Relaxed surfaces of SnZnN2 (I-42d)

Miller indices refer to the conventional cell with roughly a = 4.7 Å, c = 9.5 Å. A slab's termination, or an adsorbate's site, needn't be the most stable one. Unless it was free, the lattice is the bulk crystal's, which may come from another functional.

A (110) slab (16 N, 8 Sn and 8 Zn atoms), relaxed in r2SCAN:
32
Lattice="5.8464 0 0 -1.9944 5.4957 0 0 0 26.0459" pbc="T T F"
N 2.944 2.103 7.081
N -0.98 4.767 7.17
Sn 2.808 0.155 7.317
Zn 4.664 2.856 7.382
Zn 1.939 2.726 8.744
N 0.018 2.057 8.818
N 1.931 4.75 8.814
Sn -1.99 5.49 8.816
N 2.923 2.026 10.483
Sn -0.976 2.734 10.519
N -0.997 4.804 10.522
Zn 0.938 5.472 10.524
N 0 2.031 12.198
Sn 1.952 2.718 12.174
N 1.935 4.791 12.171
Zn -1.975 5.476 12.184
N -0.997 4.779 13.848
N 2.933 2.043 13.875
Zn -0.978 2.728 13.862
Sn 0.955 5.466 13.872
N 0 2.056 15.524
Zn 1.935 2.724 15.522
Sn -1.973 5.482 15.527
N 1.926 4.774 15.563
N 2.928 2.003 17.232
Sn -0.993 2.742 17.229
N -0.979 4.804 17.228
Zn 0.942 5.474 17.301
Zn 5.661 0.108 18.664
Sn 1.811 2.903 18.729
N 0.017 2.019 18.876
N 1.947 4.85 18.965

A (112) slab (16 N, 8 Sn and 8 Zn atoms), relaxed in r2SCAN with the first 16 atoms held:
32
Lattice="5.8464 0 0 0 6.7112 0 0 0 23.2192" pbc="T T F"
N 1.02 1.688 9.888
N 3.931 3.366 9.905
N 1.008 5.023 9.905
N 3.944 6.701 9.888
Sn 1.994 0 10.584
Sn 4.918 1.678 10.584
Zn 1.994 3.356 10.584
Zn 4.918 5.033 10.584
N 2.018 3.345 12.636
N 4.941 5.044 12.636
N 2.005 0.011 12.653
N 4.929 1.667 12.653
Zn 0.068 0 13.331
Zn 2.992 1.678 13.331
Sn 0.068 3.356 13.331
Sn 2.992 5.033 13.331
N 0.052 3.315 7.265
N 2.975 5.074 7.265
N 5.841 0.057 7.452
N 2.918 1.62 7.452
Zn 3.934 0.001 7.755
Zn 1.01 1.677 7.755
Sn 3.933 3.359 7.763
Sn 1.01 5.03 7.763
N 0.031 0.04 15.4
N 2.954 1.638 15.4
N 0.043 3.371 15.427
N 2.966 5.018 15.427
Zn 3.92 3.301 15.713
Zn 0.997 5.089 15.713
Sn 1.035 1.692 16.332
Sn 3.958 6.697 16.332

A (102) slab (28 N, 14 Sn and 14 Zn atoms), relaxed in r2SCAN:
56
Lattice="4.7455 0 0 0 13.4819 0 0 0 24.4124" pbc="T T F"
N 3.636 5.057 7.13
N 3.518 8.383 7.066
N 3.579 11.767 7.106
N 3.638 1.695 7.172
Zn 4.486 6.748 7.33
Sn 4.58 10.007 7.292
Zn 4.545 3.426 7.392
Sn 4.613 13.449 7.371
Sn 2.395 5.099 8.722
Sn 2.397 1.732 8.834
N 1.205 3.388 8.832
N 1.199 6.791 8.8
Zn 2.391 8.421 8.775
N 1.244 10.132 8.818
Zn 2.392 11.775 8.85
N 1.278 13.463 8.851
N 3.616 1.706 10.525
Zn 0.014 3.439 10.519
N 3.549 5.076 10.516
Sn 0.02 6.748 10.513
N 3.566 8.451 10.513
Sn 0.04 10.109 10.542
N 3.611 11.827 10.505
Zn 0.028 0.03 10.565
N 1.227 0.044 12.206
Sn 2.418 1.744 12.207
N 1.224 3.427 12.185
Zn 2.409 5.123 12.191
N 1.215 6.785 12.206
Zn 2.409 8.448 12.221
N 1.224 10.144 12.227
Sn 2.418 11.826 12.206
Zn 0.028 0.059 13.847
N 3.611 1.744 13.908
Sn 0.04 3.462 13.871
N 3.566 5.12 13.899
Sn 0.02 6.822 13.899
N 3.549 8.495 13.896
Zn 0.014 10.132 13.894
N 3.616 11.865 13.888
N 1.278 0.108 15.561
Zn 2.392 1.795 15.562
N 1.244 3.439 15.595
Zn 2.391 5.15 15.637
N 1.199 6.779 15.612
N 1.205 10.183 15.58
Sn 2.397 11.839 15.578
Sn 2.395 8.472 15.69
Sn 4.613 0.122 17.041
Zn 4.545 10.144 17.021
Sn 4.58 3.564 17.121
Zn 4.486 6.822 17.083
N 3.638 11.876 17.24
N 3.579 1.804 17.307
N 3.518 5.187 17.346
N 3.636 8.514 17.282

A (211) slab (40 N, 20 Sn and 20 Zn atoms), relaxed in r2SCAN with the first 30 atoms held:
80
Lattice="5.8464 0 0 0.1368 17.8006 0 0 0 24.6399" pbc="T T F"
Zn 1.994 6.355 10.494
Zn 2.063 15.256 10.494
N 0.057 6.979 10.759
N 0.126 15.88 10.759
Sn 0.997 3.178 11.012
Sn 1.066 12.078 11.012
N 4.894 3.818 11.284
N 4.963 12.718 11.284
Sn 0 0 11.53
Sn 0.068 8.9 11.53
N 3.897 0.648 11.782
N 3.966 9.549 11.782
Zn 4.918 5.723 12.048
Zn 4.986 14.623 12.048
N 2.981 6.355 12.294
N 3.049 15.255 12.294
Zn 3.92 2.545 12.566
Zn 3.989 11.445 12.566
N 1.983 3.169 12.831
N 2.052 12.07 12.831
Sn 2.992 8.268 13.084
Sn 3.06 17.168 13.084
N 0.974 0.008 13.356
N 1.042 8.908 13.356
Sn 1.994 5.09 13.602
Sn 2.063 13.99 13.602
N 0.045 5.738 13.854
N 0.114 14.639 13.854
Zn 0.997 1.912 14.12
Zn 1.066 10.813 14.12
N 0.657 2.246 7.233
Sn 2.179 7.963 7.308
Zn 4.818 1.313 7.435
N 5.806 17.343 7.621
N 0.227 8.222 7.805
Zn 0.751 3.943 8.064
N 4.924 14.107 8.143
Sn 1.506 0.604 8.17
N 4.945 4.97 8.179
Zn 0.853 13.757 8.434
N 3.419 1.841 8.583
Zn 5.645 9.912 8.595
N 3.97 10.766 8.692
Sn 4.977 6.874 8.884
Sn 4.833 16.068 8.856
N 3.034 7.588 9.21
N 2.869 16.681 9.174
Sn 4.042 12.66 9.338
Sn 3.838 3.736 9.366
N 1.928 4.466 9.685
N 2.121 13.358 9.732
Zn 3.011 9.534 9.922
Zn 3.099 0.622 10.125
N 1.075 10.171 10.226
N 1.069 1.237 10.301
N 4.904 2.556 14.362
N 4.955 11.475 14.387
Zn 5.904 7.597 14.662
Zn 0.149 16.492 14.665
N 3.955 8.246 14.938
N 4.061 17.14 14.906
Sn 4.973 4.478 15.285
Sn 5.161 13.379 15.37
N 2.982 5.092 15.462
N 3.102 13.999 15.471
Sn 3.997 1.269 15.692
Sn 3.986 10.183 15.662
Zn 2.852 15.923 15.93
Zn 2.751 6.987 15.958
N 2.091 1.927 16.075
N 2.07 10.85 16.095
Zn 1.823 12.776 16.349
Zn 1.782 3.871 16.481
N 1.055 7.657 16.452
N 1.141 16.513 16.495
Sn 0.69 0.622 16.923
N 5.87 4.143 17.049
Sn 0.684 9.509 16.988
N 1.94 13.535 18.608
N 1.766 14.257 19.412

A (111) slab (28 N, 14 Sn and 14 Zn atoms), relaxed in r2SCAN with the first 20 atoms held:
56
Lattice="6.7112 0 0 -3.3556 10.1459 0 0 0 24.9779" pbc="T T F"
Sn 1.678 1.704 10.713
Zn 5.033 1.704 10.713
N -1.688 7.91 11.098
N 1.688 7.903 11.119
Sn 0 9.036 11.504
Zn 3.356 9.036 11.504
N 0.011 5.096 11.89
N 3.345 5.089 11.91
Sn -1.678 6.222 12.296
Zn 1.678 6.222 12.296
N 1.688 2.275 12.702
N 5.023 2.282 12.682
Sn 0 3.408 13.088
Zn 3.356 3.408 13.088
N -0.011 9.607 13.494
N 3.366 9.614 13.474
Zn 1.678 0.594 13.879
Sn 5.033 0.594 13.879
N -1.667 6.793 14.285
N 1.667 6.8 14.265
N 0.019 1.735 7.221
N 3.29 1.761 7.194
Zn 1.667 2.544 7.722
Sn 4.998 2.591 7.684
N 1.651 9.084 8.009
Zn 0.016 10.135 8.14
N -1.601 9.097 8.209
Sn 3.363 10.1 8.297
N 3.373 6.269 8.775
N -0.059 6.262 8.973
Zn -1.68 7.336 9.01
Sn 1.662 7.345 9.045
N 1.658 3.424 9.543
N 5.045 3.436 9.572
Zn 0.002 4.561 9.871
Sn 3.345 4.587 9.874
N -0.018 0.589 10.361
N 3.38 0.607 10.355
Zn -0.026 7.943 14.666
Sn 3.377 7.932 14.675
N -0.028 3.957 15.106
N 3.368 3.969 15.084
Sn 1.667 5.104 15.456
Zn 5.017 5.091 15.507
N 1.677 1.131 15.937
N 5.035 1.155 15.939
Zn 0.032 2.177 15.96
Sn 3.333 2.305 16.295
N -0.106 8.549 16.73
N 3.321 8.511 16.681
Zn 1.608 9.442 16.737
N 1.639 5.698 17.431
N -1.797 5.611 17.477
Zn 3.324 6.67 17.508
Sn -1.793 9.714 17.501
Sn -0.128 6.664 17.562
